Trigonal Fr2SnH6 from first principles

Fr2SnH6 was derived from Fr2HfF6 (P-3m1; itself a constructed crystal) by replacing F by H, then replacing Hf by Sn.

Structure relaxed by HSE06 in the program VASP. Relaxed separately: r2SCAN (VASP), the machine-learned potential PET-MAD-S 1.6+D3(BJ) and SCAN (VASP).

Computing times, on virtual CPUs of a shared AMD EPYC server
Method | k-points | One run
HSE06 (VASP) | 3×3×3 | 4.1 min on 4 CPUs
r2SCAN (VASP) | 5×5×5 | 3 min on 1 CPU
SCAN (VASP) | 5×5×5 | 2.8 min on 2 CPUs
TASK (VASP) | 5×5×5 | 3.2 min on 1 CPU
RS-DDH (VASP) | 3×3×3 | 2.9 min on 4 CPUs
PET-MAD-S 1.6+D3(BJ) | n/a | under 1 s on 1 CPU
One run is the wall time to compute the 9-atom cell from scratch, at fixed geometry with those k-points, plus any analysis of its bands, orbitals and charges, which differs between methods. One run of RS-DDH (VASP) leaves out the run for its permittivity. Semilocal runs correct the energies, forces and stresses of HSE06 (VASP) for a coarse k-mesh, and a single run's time leaves them out.

The HSE06 k-mesh is coarse, which can put its gap about 0.1 eV off.

Trigonal, P-3m1 (No. 164), with a = 6.266 Å, c = 5.146 Å
H 6i (0.1430, 0.2860, 0.204)
Sn 1a (0, 0, 0)
Fr 2d (2/3, 1/3, 0.281)

Sn has 6 H at 1.87 Å.

Property | Method and value
Band gap (eV) | HSE06 gives 2.29, r2SCAN gives 1.82, SCAN gives 1.77
Formation energy (eV/atom) | HSE06 gives 0.001, r2SCAN gives −0.067, PET-MAD-S 1.6+D3(BJ) gives −0.053, SCAN gives −0.061
Volume per atom (Å³) | HSE06 gives 19.44, r2SCAN gives 19.16, PET-MAD-S 1.6+D3(BJ) gives 20.64, SCAN gives 18.98
Bulk modulus (GPa) | HSE06 gives 13, r2SCAN gives 16, PET-MAD-S 1.6+D3(BJ) gives 16
Harmonic-mean electron mass (m_e) | r2SCAN gives 0.335, SCAN gives 0.333
Harmonic-mean hole mass (m_e) | r2SCAN gives 1.27, SCAN gives 1.24

In HSE06 the gap is nearly direct; the conduction edge is mainly Sn s and Fr s. PBEsol in the program VASP disagrees on the harmonic-mean hole mass, giving 0.77 m_e. All-electron LDA in the program FLEUR disagrees on the band gap, giving 0.93 eV.

At 0 K, PBEsol in the program VASP finds no imaginary vibration at the zone centre.